Relaxed structures from a DFT study of the etch step (*O)Si(CH3)3 + HCl(g) → *OH + SiCl(CH3)3(g) (HCl breaking the last Si-O back bond) on α-cristobalite SiO2(101) with 2.4 OSiMe3 and 2.4 OH per nm²

They can include metastable forms and reference structures, such as a clean host or a free molecule. Learned potentials proposed many of the starting structures, and made any amorphous part.

A slab (C12ClH49O64Si36), relaxed in r2SCAN+rVV10 with the first 40 atoms held:
162
Lattice="12.8567 0 0 -2.0524 12.6918 0 0 0 27.5" pbc="T T F"
H 7.08 2.814 6
H 3.353 5.987 6
H -0.375 9.16 6
H 8.755 12.333 6
H 1.73 0.184 6.474
H 10.859 3.357 6.474
H 7.132 6.53 6.474
H 3.405 9.703 6.474
O 5.86 1.102 7.332
O 2.133 4.275 7.332
O 11.262 7.448 7.332
O 7.535 10.621 7.332
Si 6.589 2.542 7.355
Si 2.862 5.715 7.355
Si -0.866 8.888 7.355
Si 8.264 12.061 7.355
Si 2.254 0.295 7.843
O 9.267 0.518 7.773
Si 11.383 3.467 7.843
O 5.539 3.691 7.773
Si 7.656 6.64 7.843
O 1.812 6.864 7.773
Si 3.929 9.813 7.843
O 10.941 10.037 7.773
O 0 2.816 7.898
O 9.129 5.989 7.898
O 5.402 9.162 7.898
O 1.675 12.335 7.898
Si 5.232 0.017 8.345
O 2.383 1.84 8.29
Si 1.505 3.19 8.345
O 11.512 5.013 8.29
Si 10.634 6.363 8.345
O 7.785 8.186 8.29
Si 6.907 9.536 8.345
O 4.058 11.358 8.29
O 7.806 2.577 8.414
O 4.078 5.75 8.414
O 0.351 8.923 8.414
O 9.481 12.096 8.414
Si 9.104 1.723 8.835
Si 5.377 4.892 8.847
Si 1.648 8.068 8.837
O 10.411 2.672 8.866
O 6.682 5.845 8.865
O 2.956 9.016 8.865
Si 10.779 11.233 8.851
O -0.777 12.194 8.867
O 5.262 0.625 9.841
O 1.515 3.811 9.848
O 10.679 7.003 9.827
O 6.942 10.156 9.843
O 8.894 1.128 10.314
O 5.183 4.297 10.334
O 1.426 7.469 10.312
O 10.597 10.616 10.333
O 9.609 5.085 11.231
O 5.851 8.246 11.246
Si 4.816 0.208 11.339
O 0.47 1.932 11.321
Si 10.246 6.57 11.318
Si 6.494 9.726 11.335
O 2.086 11.434 11.278
Si 1.122 3.412 11.364
O 3.633 6.905 11.65
O 11.09 0.594 11.696
O 7.377 3.775 11.73
Si 9.588 1.179 11.766
Si 5.869 4.341 11.797
Si 2.149 7.527 11.751
O -0.113 10.066 11.828
Si -1.616 10.652 11.818
O 3.731 1.268 11.887
O 9.132 7.592 11.884
O 5.388 10.751 11.915
O 0.022 4.417 11.995
O 6.099 0.255 12.316
Si 12.568 0.877 12.271
O 9.683 2.689 12.342
O 2.412 3.469 12.327
Si 8.87 4.084 12.269
O 11.526 6.629 12.295
Si 5.095 7.232 12.258
O 2.26 9.04 12.309
O 7.747 9.765 12.349
Si 1.391 10.41 12.326
O -1.53 12.184 12.342
O 5.934 5.857 12.369
O 8.712 0.259 12.744
O 5.001 3.422 12.792
O 1.277 6.634 12.762
O 10.321 9.776 12.81
Si 5.301 12.077 12.843
Si 3.638 2.552 12.861
Si -0.086 5.777 12.873
Si 8.983 8.867 12.875
O 12.535 1.397 13.827
O 8.9 4.689 13.772
O 5.015 7.838 13.76
O 1.459 10.993 13.83
H 8.482 5.54 13.933
H 4.617 8.706 13.882
H 12.229 2.284 14.04
H 0.708 11.454 14.225
O 3.384 2.079 14.372
O -0.298 5.461 14.436
O 8.721 8.333 14.36
H 0.009 8.566 14.39
O 5.132 11.678 14.389
H 7.694 2.111 14.641
H 11.19 8.265 14.849
H 5.995 1.737 14.939
H 0.38 0.245 14.954
H 3.958 5.047 15.139
C -0.636 8.212 15.197
H 9.876 0.217 15.288
C 6.999 1.672 15.362
H 0.976 3.716 15.427
H 2.305 6.926 15.393
H 6.38 9.863 15.364
H 6.982 6.023 15.537
H 5.321 4.053 15.649
Si -0.109 6.511 15.731
Cl -1.148 11.971 15.673
Si 5.424 12.604 15.752
Si 3.241 2.773 15.878
C 4.287 4.316 15.881
Si 8.131 8.173 15.903
H -0.526 8.92 16.023
H 8.629 5.704 16.114
H 5.685 8.42 16.093
C 6.535 9.101 16.128
H 0.9 2.143 16.25
C 1.436 3.093 16.196
C 7.773 6.372 16.209
C 1.675 6.641 16.24
C 7.245 12.586 16.157
H 7.033 2.299 16.258
H 7.616 11.608 16.463
H 2.076 5.724 16.667
H 10.657 5.784 16.843
H 9.698 9.854 16.815
H 3.335 11.812 16.774
H 4.277 4.81 16.856
H 3.354 0.605 17.049
H 9.505 0.597 16.969
H 1.768 7.429 16.994
H 4.913 1.436 17.144
C 11.715 5.804 17.106
H 10.293 8.228 17.144
C 9.395 8.841 17.093
H 6.534 9.596 17.101
C 4.379 11.85 17.091
C 3.834 1.579 17.168
H 1.302 3.593 17.159
H 7.384 6.262 17.226
H 12.021 4.779 17.323
H 4.699 10.828 17.298
H -1.034 6.387 18.025
H 4.431 12.417 18.023
H 8.962 8.886 18.096
H 3.569 1.957 18.159

A slab (C12ClH49O64Si36), relaxed in r2SCAN+rVV10 with the first 40 atoms held:
162
Lattice="12.8567 0 0 -2.0524 12.6918 0 0 0 27.5" pbc="T T F"
H 7.08 2.814 6
H 3.353 5.987 6
H -0.375 9.16 6
H 8.755 12.333 6
H 1.73 0.184 6.474
H 10.859 3.357 6.474
H 7.132 6.53 6.474
H 3.405 9.703 6.474
O 5.86 1.102 7.332
O 2.133 4.275 7.332
O 11.262 7.448 7.332
O 7.535 10.621 7.332
Si 6.589 2.542 7.355
Si 2.862 5.715 7.355
Si -0.866 8.888 7.355
Si 8.264 12.061 7.355
Si 2.254 0.295 7.843
O 9.267 0.518 7.773
Si 11.383 3.467 7.843
O 5.539 3.691 7.773
Si 7.656 6.64 7.843
O 1.812 6.864 7.773
Si 3.929 9.813 7.843
O 10.941 10.037 7.773
O 0 2.816 7.898
O 9.129 5.989 7.898
O 5.402 9.162 7.898
O 1.675 12.335 7.898
Si 5.232 0.017 8.345
O 2.383 1.84 8.29
Si 1.505 3.19 8.345
O 11.512 5.013 8.29
Si 10.634 6.363 8.345
O 7.785 8.186 8.29
Si 6.907 9.536 8.345
O 4.058 11.358 8.29
O 7.806 2.577 8.414
O 4.078 5.75 8.414
O 0.351 8.923 8.414
O 9.481 12.096 8.414
Si 9.105 1.722 8.834
Si 5.377 4.892 8.849
Si 1.649 8.068 8.84
Si 10.776 11.234 8.847
O 10.409 2.674 8.866
O 6.681 5.846 8.866
O 2.956 9.018 8.865
O -0.775 12.188 8.869
O 5.276 0.644 9.831
O 1.537 3.813 9.84
O 10.684 7.001 9.829
O 6.928 10.155 9.847
O 8.896 1.104 10.301
O 5.183 4.306 10.342
O 1.431 7.493 10.328
O 10.572 10.612 10.329
O 2.045 11.477 11.249
Si 4.792 0.245 11.316
O 0.392 1.982 11.292
Si 1.076 3.444 11.346
O 9.519 5.166 11.257
Si 10.223 6.618 11.328
O 5.836 8.291 11.308
Si 6.481 9.772 11.352
O 11.074 0.56 11.716
O 3.609 6.954 11.713
Si 9.593 1.2 11.751
O 3.698 1.311 11.831
O 7.34 3.779 11.8
Si 5.836 4.358 11.821
Si 2.12 7.568 11.784
O -0.131 10.075 11.798
Si -1.615 10.704 11.794
O 0.003 4.52 11.882
O 9.154 7.712 11.851
O 5.385 10.812 11.928
O 9.704 2.731 12.247
O 6.047 0.286 12.327
Si 12.549 0.918 12.28
O 2.343 3.485 12.346
Si 8.854 4.099 12.28
O 11.477 6.666 12.337
Si 5.079 7.264 12.304
O 2.229 9.087 12.34
Si 1.365 10.453 12.304
O -1.497 12.236 12.291
O 5.908 5.879 12.383
O 7.741 9.839 12.364
O 8.67 0.347 12.751
Si 3.579 2.569 12.841
O 4.931 3.46 12.808
O 1.228 6.701 12.797
Si 5.277 12.144 12.849
Si -0.115 5.798 12.862
Si 8.983 8.945 12.878
O 10.318 9.891 12.865
O 12.507 1.562 13.762
O 8.926 4.648 13.802
O 5.031 7.845 13.82
O 1.384 11.059 13.808
H 8.351 5.378 14.047
H 4.612 8.698 13.968
H 1.016 11.936 13.962
O 3.325 1.999 14.323
O -0.304 5.38 14.398
O 8.751 8.417 14.37
O 5.11 11.781 14.407
H 12.516 0.946 14.502
H 7.535 2.256 14.582
H 10.734 10.74 14.607
H -0.074 8.459 14.659
H 11.071 8.096 14.924
H 5.886 1.779 14.985
H 6.688 6.153 15.011
H 6.358 9.895 15.149
H 9.82 0.841 15.233
C 6.914 1.782 15.347
H 3.698 4.943 15.262
H 0.762 3.38 15.438
C -0.792 8.033 15.367
Cl 10.96 11.517 15.625
Si 7.531 0.063 15.719
H 5.118 4.005 15.719
Si -0.297 6.289 15.792
H 2.12 6.785 15.779
Si 7.983 8.13 15.817
Si 3.106 2.602 15.862
C 7.32 6.388 15.873
H 7.823 11.886 15.865
C 9.379 0.16 15.965
C 4.071 4.193 15.964
H 8.089 5.623 15.995
C 6.591 9.336 16.054
H 6.963 2.417 16.237
C 1.29 2.802 16.197
H 0.823 1.816 16.255
H -0.778 8.668 16.256
H 5.679 8.824 16.37
H 10.393 5.35 16.511
C 1.414 6.394 16.516
H 6.666 6.316 16.748
H 3.367 0.343 16.82
H 6.858 10.055 16.828
H 1.791 5.438 16.872
C 11.395 5.405 16.942
H 3.579 11.759 16.94
H 9.611 0.55 16.96
H 4.032 4.632 16.964
C 3.745 1.339 17.067
H 4.831 1.291 17.092
H 11.742 4.379 17.082
H 1.143 3.279 17.169
H 10.013 7.659 17.193
C 9.195 8.376 17.205
H 9.622 9.381 17.184
C 4.613 12.004 17.187
H 1.404 7.088 17.362
H 5.1 11.088 17.517
H 11.328 5.878 17.924
H 6.653 0.006 18.032
H 3.398 1.579 18.075
H 8.663 8.261 18.154

A slab (C12ClH49O64Si36), relaxed in r2SCAN+rVV10 with the first 40 atoms held:
162
Lattice="12.8567 0 0 -2.0524 12.6918 0 0 0 27.5" pbc="T T F"
H 7.08 2.814 6
H 3.353 5.987 6
H -0.375 9.16 6
H 8.755 12.333 6
H 1.73 0.184 6.474
H 10.859 3.357 6.474
H 7.132 6.53 6.474
H 3.405 9.703 6.474
O 5.86 1.102 7.332
O 2.133 4.275 7.332
O 11.262 7.448 7.332
O 7.535 10.621 7.332
Si 6.589 2.542 7.355
Si 2.862 5.715 7.355
Si -0.866 8.888 7.355
Si 8.264 12.061 7.355
Si 2.254 0.295 7.843
O 9.267 0.518 7.773
Si 11.383 3.467 7.843
O 5.539 3.691 7.773
Si 7.656 6.64 7.843
O 1.812 6.864 7.773
Si 3.929 9.813 7.843
O 10.941 10.037 7.773
O 0 2.816 7.898
O 9.129 5.989 7.898
O 5.402 9.162 7.898
O 1.675 12.335 7.898
Si 5.232 0.017 8.345
O 2.383 1.84 8.29
Si 1.505 3.19 8.345
O 11.512 5.013 8.29
Si 10.634 6.363 8.345
O 7.785 8.186 8.29
Si 6.907 9.536 8.345
O 4.058 11.358 8.29
O 7.806 2.577 8.414
O 4.078 5.75 8.414
O 0.351 8.923 8.414
O 9.481 12.096 8.414
Si 9.103 1.723 8.833
Si 5.377 4.891 8.849
Si 1.649 8.068 8.841
O 10.409 2.672 8.866
O 6.681 5.846 8.865
O 2.956 9.016 8.866
Si 10.777 11.235 8.852
O -0.774 12.188 8.867
O 5.277 0.625 9.839
O 1.543 3.818 9.838
O 10.678 7.002 9.829
O 6.934 10.154 9.846
O 8.872 1.119 10.303
O 5.188 4.299 10.339
O 1.429 7.484 10.325
O 10.577 10.637 10.344
O 0.449 1.922 11.25
O 9.543 5.127 11.234
Si 4.817 0.217 11.331
Si 1.103 3.398 11.335
Si 10.231 6.588 11.323
O 5.847 8.268 11.285
Si 6.491 9.749 11.346
O 2.085 11.442 11.278
O 11.079 0.571 11.651
Si 9.591 1.184 11.742
O 3.619 6.941 11.701
O 3.721 1.281 11.846
O 7.352 3.765 11.79
Si 5.846 4.344 11.816
Si 2.123 7.537 11.78
O -0.133 10.105 11.811
Si -1.628 10.709 11.821
O -0.004 4.425 11.914
O 9.156 7.655 11.882
O 5.393 10.781 11.931
O 6.082 0.271 12.329
Si 12.537 0.92 12.263
O 9.709 2.706 12.28
O 2.363 3.451 12.34
Si 8.864 4.083 12.271
O 11.502 6.617 12.312
Si 5.091 7.249 12.29
Si 1.369 10.432 12.327
O 5.919 5.864 12.379
O 2.205 9.047 12.359
O 7.752 9.803 12.354
O -1.54 12.23 12.367
O 8.701 0.305 12.746
Si 3.604 2.542 12.849
O 4.95 3.442 12.804
Si -0.105 5.742 12.849
O 1.248 6.624 12.772
Si 8.987 8.911 12.887
O 10.323 9.844 12.859
Si 5.299 12.112 12.854
O 12.444 1.547 13.752
O 8.948 4.653 13.785
O 5.046 7.837 13.802
O 1.402 11.023 13.834
H 12.065 2.424 13.86
H 4.649 8.701 13.947
H 8.411 5.415 14.018
H 0.855 11.782 14.06
O 3.356 1.997 14.336
O -0.315 5.326 14.386
O 8.737 8.392 14.379
O 5.14 11.735 14.408
H 7.606 2.195 14.631
H -0.055 8.4 14.581
H 10.878 10.687 14.758
H 11.091 8.062 14.878
H 5.94 1.741 14.99
H 6.721 6.102 15.089
H 9.893 0.518 15.229
H 6.376 9.892 15.242
H 3.776 4.909 15.308
C -0.768 7.998 15.309
C 6.96 1.723 15.377
H 0.857 3.517 15.442
H 2.14 6.721 15.729
Cl -1.641 11.489 15.712
Si 5.481 12.68 15.748
H 5.16 3.942 15.812
Si -0.285 6.263 15.77
Si 8.001 8.1 15.841
Si 3.115 2.579 15.878
C 7.391 6.341 15.921
H 0.779 1.853 16.016
C 4.109 4.151 16.021
H 8.175 5.586 15.995
C 9.37 0.045 16.063
C 1.294 2.808 16.146
C 6.555 9.239 16.095
H -0.734 8.655 16.18
H 7.768 11.756 16.22
H 6.997 2.347 16.274
H 5.641 8.669 16.274
H 10.396 5.376 16.535
C 1.432 6.358 16.478
H 3.307 0.311 16.835
H 6.783 6.25 16.827
H 1.798 5.407 16.86
C 11.407 5.415 16.946
H 3.505 11.74 16.883
H 9.572 0.646 16.955
H 4.044 4.589 17.02
H 6.734 9.87 16.966
H 4.798 1.221 17.102
C 3.712 1.297 17.08
H 11.735 4.385 17.105
H 1.099 3.165 17.161
H 10.081 7.731 17.169
C 9.233 8.412 17.196
H 9.617 9.434 17.153
C 4.544 11.922 17.165
H 1.434 7.076 17.304
H 4.976 10.968 17.464
H 11.366 5.908 17.919
H 4.545 12.578 18.038
H 3.374 1.548 18.089
H 8.732 8.285 18.16

A slab (C12ClH49O64Si36), relaxed in r2SCAN+rVV10 with the first 40 atoms held:
162
Lattice="12.8567 0 0 -2.0524 12.6918 0 0 0 27.5" pbc="T T F"
H 7.08 2.814 6
H 3.353 5.987 6
H -0.375 9.16 6
H 8.755 12.333 6
H 1.73 0.184 6.474
H 10.859 3.357 6.474
H 7.132 6.53 6.474
H 3.405 9.703 6.474
O 5.86 1.102 7.332
O 2.133 4.275 7.332
O 11.262 7.448 7.332
O 7.535 10.621 7.332
Si 6.589 2.542 7.355
Si 2.862 5.715 7.355
Si -0.866 8.888 7.355
Si 8.264 12.061 7.355
Si 2.254 0.295 7.843
O 9.267 0.518 7.773
Si 11.383 3.467 7.843
O 5.539 3.691 7.773
Si 7.656 6.64 7.843
O 1.812 6.864 7.773
Si 3.929 9.813 7.843
O 10.941 10.037 7.773
O 0 2.816 7.898
O 9.129 5.989 7.898
O 5.402 9.162 7.898
O 1.675 12.335 7.898
Si 5.232 0.017 8.345
O 2.383 1.84 8.29
Si 1.505 3.19 8.345
O 11.512 5.013 8.29
Si 10.634 6.363 8.345
O 7.785 8.186 8.29
Si 6.907 9.536 8.345
O 4.058 11.358 8.29
O 7.806 2.577 8.414
O 4.078 5.75 8.414
O 0.351 8.923 8.414
O 9.481 12.096 8.414
Si 9.103 1.722 8.837
Si 5.376 4.891 8.847
Si 1.649 8.07 8.837
O 10.41 2.671 8.866
O 6.682 5.844 8.866
O 2.957 9.016 8.865
Si 10.778 11.235 8.854
O -0.774 12.19 8.865
O 5.283 0.631 9.838
O 10.68 6.996 9.829
O 6.944 10.151 9.844
O 1.509 3.799 9.854
O 8.884 1.126 10.315
O 5.173 4.296 10.333
O 1.426 7.486 10.319
O 10.588 10.64 10.345
O 9.619 5.057 11.223
O 5.891 8.213 11.246
O 2.12 11.4 11.228
Si 4.841 0.178 11.322
O 0.489 1.882 11.309
Si 10.257 6.541 11.317
Si 6.514 9.701 11.334
Si 1.123 3.367 11.366
O 3.639 6.938 11.65
O 11.092 0.581 11.668
O 7.373 3.768 11.713
Si 9.591 1.159 11.762
Si 5.861 4.321 11.795
Si 2.142 7.523 11.762
O -0.109 10.096 11.789
Si -1.618 10.667 11.828
O 3.736 1.207 11.888
O 9.143 7.556 11.893
O 5.398 10.709 11.926
O 0.024 4.363 12.02
O 6.11 0.214 12.318
Si 12.55 0.881 12.304
O 2.425 3.426 12.318
Si 8.865 4.065 12.26
O 11.541 6.59 12.288
Si 5.106 7.224 12.262
O 7.774 9.749 12.339
Si 1.393 10.42 12.299
O 9.667 2.666 12.353
O 5.909 5.829 12.389
O 2.21 9.024 12.369
O -1.557 12.177 12.411
O 8.722 0.227 12.739
O 1.294 6.58 12.745
Si 3.645 2.505 12.849
O 5.007 3.374 12.78
O 10.346 9.743 12.806
Si 5.316 12.04 12.846
Si -0.076 5.736 12.876
Si 9.004 8.845 12.866
O 12.458 1.479 13.809
O 8.877 4.686 13.759
O 5.04 7.842 13.76
O 1.443 11.058 13.789
H 12.088 2.358 13.928
H 8.464 5.543 13.895
H 4.653 8.715 13.879
H 1.079 11.938 13.929
H 0.066 8.518 14.264
O 3.397 1.996 14.352
O -0.288 5.457 14.448
O 8.731 8.316 14.353
O 5.146 11.637 14.392
H 7.678 2.067 14.684
H 11.269 8.291 14.818
H 5.981 1.674 14.967
C -0.544 8.229 15.123
H 3.982 4.937 15.202
H 9.883 0.196 15.341
H 2.388 6.846 15.33
C 6.982 1.614 15.396
H 0.989 3.684 15.398
H 6.387 9.814 15.44
H 5.32 3.915 15.723
H 7.106 5.974 15.72
Si -0.042 6.537 15.708
Si 5.422 12.547 15.768
Si 3.21 2.663 15.87
C 4.284 4.186 15.937
Si 8.193 8.171 15.909
H -0.363 8.979 15.897
H 0.847 2.062 16.082
C 1.405 3 16.138
H 8.819 5.734 16.097
H 5.743 8.313 16.094
C 1.752 6.618 16.188
C 6.565 9.025 16.17
C 7.238 12.539 16.191
H 7.004 2.228 16.301
C 7.953 6.367 16.293
H 7.609 11.556 16.482
H 2.11 5.697 16.644
H 9.718 9.956 16.641
H 3.343 11.692 16.775
H 3.281 0.44 16.949
H 4.256 4.659 16.921
H 10.742 5.907 16.932
H 1.882 7.425 16.917
H 9.479 0.532 17.022
H 10.396 8.363 17.041
C 9.481 8.955 17.017
H 4.832 1.267 17.135
C 3.753 1.41 17.127
H 1.241 3.431 17.13
C 11.811 5.912 17.143
C 4.384 11.766 17.096
H 6.54 9.472 17.166
H 7.693 6.256 17.35
H 4.733 10.755 17.313
H -0.753 4.889 17.389
H -0.878 6.529 18.031
H 9.096 9.048 18.036
H -1.467 10.022 18.002
H 4.41 12.338 18.026
H 3.452 1.737 18.126
Cl -0.369 10.491 18.481

A slab (C9H40O64Si35), relaxed in r2SCAN+rVV10 with the first 40 atoms held:
148
Lattice="12.8567 0 0 -2.0524 12.6918 0 0 0 27.5" pbc="T T F"
H 7.08 2.814 6
H 3.353 5.987 6
H -0.375 9.16 6
H 8.755 12.333 6
H 1.73 0.184 6.474
H 10.859 3.357 6.474
H 7.132 6.53 6.474
H 3.405 9.703 6.474
O 5.86 1.102 7.332
O 2.133 4.275 7.332
O 11.262 7.448 7.332
O 7.535 10.621 7.332
Si 6.589 2.542 7.355
Si 2.862 5.715 7.355
Si -0.866 8.888 7.355
Si 8.264 12.061 7.355
Si 2.254 0.295 7.843
O 9.267 0.518 7.773
Si 11.383 3.467 7.843
O 5.539 3.691 7.773
Si 7.656 6.64 7.843
O 1.812 6.864 7.773
Si 3.929 9.813 7.843
O 10.941 10.037 7.773
O 0 2.816 7.898
O 9.129 5.989 7.898
O 5.402 9.162 7.898
O 1.675 12.335 7.898
Si 5.232 0.017 8.345
O 2.383 1.84 8.29
Si 1.505 3.19 8.345
O 11.512 5.013 8.29
Si 10.634 6.363 8.345
O 7.785 8.186 8.29
Si 6.907 9.536 8.345
O 4.058 11.358 8.29
O 7.806 2.577 8.414
O 4.078 5.75 8.414
O 0.351 8.923 8.414
O 9.481 12.096 8.414
Si 9.103 1.723 8.842
Si 5.376 4.893 8.85
Si 1.652 8.068 8.848
O 10.41 2.672 8.865
O 6.681 5.845 8.865
O 2.955 9.021 8.864
Si 10.775 11.236 8.858
O -0.774 12.187 8.866
O 5.298 0.612 9.843
O 1.519 3.794 9.847
O 10.697 6.978 9.832
O 6.923 10.179 9.823
O 8.871 1.163 10.332
O 5.159 4.333 10.348
O 1.467 7.503 10.348
O 10.54 10.676 10.357
O 5.559 8.446 11.244
Si 4.658 0.338 11.296
O 0.177 2.072 11.312
Si 0.938 3.502 11.324
O 9.288 5.275 11.26
Si 10.072 6.691 11.285
Si 6.31 9.882 11.279
O 1.789 11.633 11.261
O 3.648 1.551 11.623
O 9.029 7.877 11.618
O -0.101 4.67 11.737
O 5.265 11.038 11.691
Si 9.432 1.317 11.836
O 10.894 0.646 11.932
Si 5.719 4.473 11.859
Si 1.989 7.677 11.869
Si 11.082 10.79 11.88
O 7.192 3.828 11.961
O 3.466 7.047 12.045
O -0.296 10.155 11.962
O 9.57 2.858 12.314
O 5.846 6.026 12.313
O 2.095 9.226 12.323
O 5.8 0.311 12.444
Si 12.403 1.023 12.378
O 2.13 3.518 12.416
Si 8.71 4.227 12.356
O 11.235 6.689 12.404
Si 5.007 7.402 12.357
O 7.504 9.895 12.365
Si 1.214 10.582 12.357
O -1.67 12.331 12.367
O 8.409 0.533 12.802
Si 3.454 2.663 12.781
O 4.716 3.677 12.841
Si -0.29 5.86 12.819
O 0.971 6.874 12.823
Si 8.794 9.003 12.756
Si 5.106 12.201 12.81
O 10.094 9.953 12.858
O 5.267 8.031 13.846
O 12.475 1.618 13.884
O 8.838 4.835 13.855
O 1.324 11.195 13.853
H 12.211 2.531 14.038
H 8.678 5.775 13.996
H 4.86 8.884 14.042
H 1.151 12.134 13.984
O 3.283 1.886 14.176
O 8.472 8.243 14.167
O -0.445 5.235 14.293
O 5.037 11.542 14.278
H 7.526 8.19 14.358
H 8.084 12.019 14.634
H -0.79 8.273 14.963
H 10.492 7.545 15.283
H 8.099 1.607 15.381
H 7.869 10.422 15.361
C 7.667 11.487 15.493
C 11.518 7.616 15.645
H 1.806 6.758 15.685
Si 5.856 11.853 15.705
Si 3.314 2.082 15.826
H 1.166 3.275 15.801
H 5.467 3.313 15.809
H 4.102 4.426 15.803
Si -0.518 5.955 15.801
H 4.738 0.057 15.943
C 7.691 0.956 16.158
H 0.931 1.584 16.22
C 4.471 3.486 16.222
H 6.645 1.222 16.31
C 1.579 2.447 16.382
H 10.352 4.656 16.438
C 1.221 6.206 16.425
H 8.219 11.814 16.379
C 3.897 0.453 16.517
H 1.049 12.396 16.485
H 1.741 5.272 16.639
H 11.491 8.113 16.619
H 5.237 9.67 16.688
H 11.826 3.811 16.926
C 11.35 4.793 16.862
C 5.085 10.718 16.961
H 4.01 10.889 17.045
H 8.226 1.179 17.085
H 4.573 3.622 17.302
H 1.211 6.799 17.344
H 1.539 2.72 17.439
H 4.216 0.551 17.558
H 11.238 5.176 17.879
H 5.528 10.865 17.949

A slab (C9H40O64Si35), relaxed in r2SCAN+rVV10 with the first 40 atoms held:
148
Lattice="12.8567 0 0 -2.0524 12.6918 0 0 0 27.5" pbc="T T F"
H 7.08 2.814 6
H 3.353 5.987 6
H -0.375 9.16 6
H 8.755 12.333 6
H 1.73 0.184 6.474
H 10.859 3.357 6.474
H 7.132 6.53 6.474
H 3.405 9.703 6.474
O 5.86 1.102 7.332
O 2.133 4.275 7.332
O 11.262 7.448 7.332
O 7.535 10.621 7.332
Si 6.589 2.542 7.355
Si 2.862 5.715 7.355
Si -0.866 8.888 7.355
Si 8.264 12.061 7.355
Si 2.254 0.295 7.843
O 9.267 0.518 7.773
Si 11.383 3.467 7.843
O 5.539 3.691 7.773
Si 7.656 6.64 7.843
O 1.812 6.864 7.773
Si 3.929 9.813 7.843
O 10.941 10.037 7.773
O 0 2.816 7.898
O 9.129 5.989 7.898
O 5.402 9.162 7.898
O 1.675 12.335 7.898
Si 5.232 0.017 8.345
O 2.383 1.84 8.29
Si 1.505 3.19 8.345
O 11.512 5.013 8.29
Si 10.634 6.363 8.345
O 7.785 8.186 8.29
Si 6.907 9.536 8.345
O 4.058 11.358 8.29
O 7.806 2.577 8.414
O 4.078 5.75 8.414
O 0.351 8.923 8.414
O 9.481 12.096 8.414
Si 9.103 1.723 8.842
Si 1.651 8.068 8.849
O 10.41 2.672 8.866
Si 5.376 4.893 8.85
O 6.682 5.845 8.865
O 2.955 9.021 8.864
Si 10.775 11.236 8.858
O -0.774 12.187 8.865
O 5.297 0.614 9.842
O 1.522 3.797 9.845
O 10.699 6.977 9.832
O 6.925 10.18 9.823
O 8.868 1.163 10.332
O 5.159 4.335 10.349
O 1.466 7.503 10.349
O 10.541 10.676 10.357
O 5.57 8.439 11.241
Si 4.664 0.336 11.297
O 0.188 2.068 11.308
Si 0.944 3.5 11.324
O 9.297 5.272 11.262
Si 10.077 6.689 11.287
Si 6.316 9.878 11.279
O 1.8 11.628 11.263
O 3.65 1.545 11.63
O 9.035 7.875 11.619
O -0.098 4.663 11.741
O 5.267 11.03 11.693
Si 9.435 1.312 11.835
O 10.9 0.646 11.918
Si 5.723 4.471 11.86
Si 1.992 7.674 11.868
Si 11.085 10.79 11.88
O 7.197 3.828 11.956
O 3.471 7.046 12.036
O -0.291 10.157 11.958
O 9.57 2.852 12.317
O 5.848 6.023 12.32
O 2.095 9.221 12.329
O 5.811 0.313 12.439
Si 12.406 1.022 12.373
O 2.138 3.52 12.413
Si 8.714 4.224 12.356
O 11.243 6.69 12.403
Si 5.011 7.4 12.355
O 7.51 9.893 12.365
Si 1.218 10.579 12.358
O -1.668 12.33 12.37
O 8.422 0.52 12.803
Si 3.458 2.661 12.785
O 4.724 3.671 12.844
Si -0.285 5.856 12.82
O 0.981 6.865 12.824
Si 8.799 9 12.757
Si 5.11 12.196 12.81
O 10.1 9.951 12.86
O 5.264 8.035 13.843
O 12.469 1.622 13.877
O 8.84 4.831 13.855
O 1.327 11.194 13.853
H 12.207 2.536 14.028
H 8.674 5.769 13.998
H 4.858 8.89 14.034
H 1.154 12.133 13.982
O 3.282 1.889 14.181
O 8.477 8.241 14.167
O -0.443 5.234 14.294
O 5.03 11.539 14.278
H 7.531 8.191 14.362
H 8.084 11.979 14.684
H -0.79 8.265 14.931
H 10.495 7.558 15.305
H 8.165 1.591 15.38
H 7.824 10.378 15.386
C 7.641 11.444 15.528
C 11.531 7.625 15.639
H 1.798 6.798 15.714
Si 5.835 11.848 15.713
Si 3.298 2.091 15.831
H 1.138 3.263 15.795
H 4.081 4.435 15.78
Si -0.516 5.959 15.801
H 5.449 3.329 15.855
H 4.759 0.099 15.98
C 7.706 0.959 16.145
H 0.917 1.57 16.213
C 4.439 3.507 16.232
H 6.663 1.26 16.251
C 1.557 2.439 16.377
H 10.35 4.666 16.436
C 1.223 6.202 16.428
H 8.183 11.749 16.428
C 3.893 0.471 16.531
H 1.064 12.397 16.469
H 1.755 5.264 16.59
H 11.534 8.139 16.604
H 5.185 9.684 16.71
H 11.819 3.827 16.945
C 11.345 4.808 16.866
C 5.028 10.735 16.967
H 3.952 10.908 17.021
H 8.208 1.173 17.092
H 4.505 3.668 17.311
H 1.51 2.712 17.434
H 1.21 6.745 17.376
H 4.178 0.569 17.582
H 11.226 5.204 17.877
H 5.447 10.894 17.963
